Relaxed crystal structures

NaSrI3 (R-3), relaxed in r2SCAN:
{"group": "R-3", "cell": {"a": 8.201, "c": 22.144}, "sites": [["Na", "6c", 0, 0, 0.3482], ["Sr", "6c", 0, 0, 0.1553], ["I", "18f", 0.3095, 0.0002, 0.2516]]}

SrSiN2 (Cmce), relaxed in SCAN:
{"group": "Cmce", "cell": {"a": 5.482, "b": 11.002, "c": 7.22}, "sites": [["Sr", "8f", 0, 0.3301, 0.0678], ["Si", "8f", 0, 0.0549, 0.1414], ["N", "8f", 0, 0.1023, 0.9072], ["N", "8e", 0.25, 0.1135, 0.25]]}

SrBeI4 (I41/a), relaxed in r2SCAN:
{"group": "I4_1/a", "origin": 2, "cell": {"a": 7.2, "c": 16.801}, "sites": [["Be", "4a", 0, 0.25, 0.125], ["Sr", "4b", 0, 0.25, 0.625], ["I", "16f", 0.1485, 0.0027, 0.2018]]}
